Relaxed structures: F-43m AgI(110) on Pnma Sb2Se3(100)

3 cells of AgI(110) on 2 of Sb2Se3(100), with [1-1-2] along [010]; the film is strained by +3.2% and +0.1% in the plane and −2.1% along its normal. The learned potential PET-MAD placed the film on the substrate, for up to three pairs of terminations. DFT then relaxed up to 6 Å on each side of the interface, with the rest of the substrate held and the rest of the film rigid, and the same atoms of each slab alone.

The interface (24 Ag, 24 I, 32 Sb and 48 Se atoms), relaxed in r2SCAN+rVV10:
128
Lattice="7.983 0 0 0 11.6356 0 0 0 56" pbc="T T F"
Se 0.994 2.22 7.39
Se 4.985 2.22 7.39
Se 2.988 5.281 8.207
Se 6.979 5.281 8.207
Sb 2.986 0.526 8.262
Sb 6.977 0.526 8.262
Se 0.997 10.084 9.386
Se 4.989 10.084 9.386
Sb 0.992 4.043 9.452
Sb 4.984 4.043 9.452
Sb 2.988 7.879 10.369
Sb 6.979 7.879 10.369
Se 2.992 1.492 10.64
Se 6.983 1.492 10.64
Se 0.994 6.416 11.471
Se 4.985 6.416 11.471
Sb 0.993 11.212 11.715
Sb 4.984 11.212 11.715
Se 2.994 9.385 12.54
Se 6.985 9.385 12.54
Se 0.998 3.567 13.494
Se 4.989 3.567 13.494
Sb 2.994 5.378 14.273
Sb 6.985 5.378 14.273
Se 2.994 0.633 14.485
Se 6.985 0.633 14.485
Se 0.998 7.304 15.375
Se 4.989 7.304 15.375
Sb 0.998 1.996 15.655
Sb 4.989 1.996 15.655
Sb 2.994 9.64 16.375
Sb 6.985 9.64 16.375
Se 2.994 4.331 16.655
Se 6.985 4.331 16.655
Se 0.998 11.002 17.545
Se 4.989 11.002 17.545
Sb 0.998 6.258 17.757
Sb 4.989 6.258 17.757
Se 2.994 8.068 18.536
Se 6.985 8.068 18.536
Se 0.998 2.251 19.491
Se 4.989 2.251 19.491
Sb 2.994 0.44 20.27
Sb 6.985 0.44 20.27
Se 2.994 5.184 20.482
Se 6.985 5.184 20.482
Se 0.998 10.149 21.371
Se 4.989 10.149 21.371
Sb 0.998 3.822 21.652
Sb 4.989 3.822 21.652
Sb 2.994 7.814 22.371
Sb 6.985 7.814 22.371
Se 2.994 1.487 22.652
Se 6.985 1.487 22.652
Se 0.998 6.451 23.541
Se 4.989 6.451 23.541
Sb 0.998 11.196 23.753
Sb 4.989 11.196 23.753
Se 2.994 9.385 24.533
Se 6.985 9.385 24.533
Se 1.055 3.561 25.461
Se 4.961 3.581 25.461
Sb 3.003 5.355 26.259
Sb 7.002 5.494 26.322
Se 6.97 0.689 26.481
Se 3.022 0.589 26.55
Se 5.032 7.256 27.413
Se 0.964 7.356 27.364
Sb 0.961 2.061 27.632
Sb 5.05 2.15 27.658
Sb 2.984 10.054 28.384
Sb 6.979 9.717 28.46
Se 7.008 4.226 28.591
Se 3.002 4.342 28.654
Se 0.96 11.1 29.655
Se 5.003 11.13 29.748
Sb 4.99 6.261 29.798
Sb 0.995 6.375 29.767
Se 3.032 7.949 30.568
Se 6.986 8.142 30.582
I 5.101 2.562 32.384
Ag 4.715 11.336 32.431
I 2.173 10.419 33.123
I 7.906 5.945 33.166
Ag 2.239 7.622 33.192
Ag 6.966 3.454 34.258
Ag 4.098 3.57 34.802
I 6.175 10.395 34.794
Ag 6.53 7.637 34.967
I 3.923 6.388 35.079
I 1.404 2.486 35.218
Ag 0.723 11.391 35.345
I 5.141 2.553 37.276
Ag 7.772 3.608 37.279
I 7.802 6.431 37.276
Ag 2.45 7.487 37.279
I 2.481 10.31 37.276
Ag 5.111 11.365 37.279
I 1.15 2.553 39.53
Ag 3.781 3.608 39.533
I 3.811 6.431 39.53
Ag 6.442 7.487 39.533
I 6.472 10.31 39.53
Ag 1.12 11.365 39.533
I 5.141 2.553 41.783
Ag 7.772 3.608 41.786
I 7.802 6.431 41.783
Ag 2.45 7.487 41.786
I 2.481 10.31 41.783
Ag 5.111 11.365 41.786
I 1.15 2.553 44.037
Ag 3.781 3.608 44.04
I 3.811 6.431 44.037
Ag 6.442 7.487 44.04
I 6.472 10.31 44.037
Ag 1.12 11.365 44.04
I 5.349 2.608 46.198
I 0.027 6.486 46.198
I 2.688 10.365 46.198
Ag 0.063 3.717 46.464
Ag 2.724 7.596 46.464
Ag 5.385 11.474 46.464
Ag 2.947 3.65 47.259
Ag 5.608 7.529 47.259
Ag 0.286 11.407 47.259
I 1.008 2.162 48.569
I 3.669 6.041 48.569
I 6.33 9.919 48.569

The strained slab of F-43m AgI(110) alone (24 Ag and 24 I atoms), relaxed in r2SCAN+rVV10:
48
Lattice="7.983 0 0 0 11.6356 0 0 0 30.24" pbc="T T F"
I 5.01 2.197 7.199
I 7.668 6.079 7.206
I 2.351 9.958 7.208
Ag 6.966 3.674 8.5
Ag 1.643 7.553 8.508
Ag 4.305 11.433 8.507
Ag 4.093 3.753 9.328
Ag 6.749 7.634 9.332
Ag 1.429 11.514 9.332
I 1.375 2.65 9.59
I 4.038 6.524 9.594
I 6.698 10.405 9.591
I 5.15 2.571 11.748
I 7.811 6.449 11.748
I 2.489 10.328 11.748
Ag 7.78 3.626 11.751
Ag 2.458 7.504 11.751
Ag 5.12 11.383 11.751
I 1.158 2.571 14.002
Ag 3.789 3.626 14.005
I 3.819 6.449 14.002
Ag 6.45 7.504 14.005
I 6.48 10.328 14.002
Ag 1.128 11.383 14.005
I 5.15 2.571 16.255
Ag 7.78 3.626 16.258
I 7.811 6.449 16.255
Ag 2.458 7.504 16.258
I 2.489 10.328 16.255
Ag 5.12 11.383 16.258
I 1.158 2.571 18.509
Ag 3.789 3.626 18.512
I 3.819 6.449 18.509
Ag 6.45 7.504 18.512
I 6.48 10.328 18.509
Ag 1.128 11.383 18.512
I 5.358 2.625 20.671
I 0.036 6.504 20.671
I 2.697 10.382 20.671
Ag 0.072 3.735 20.936
Ag 2.733 7.613 20.936
Ag 5.394 11.492 20.936
Ag 2.956 3.668 21.731
Ag 5.617 7.546 21.731
Ag 0.295 11.425 21.731
I 1.016 2.18 23.041
I 3.677 6.058 23.041
I 6.338 9.937 23.041
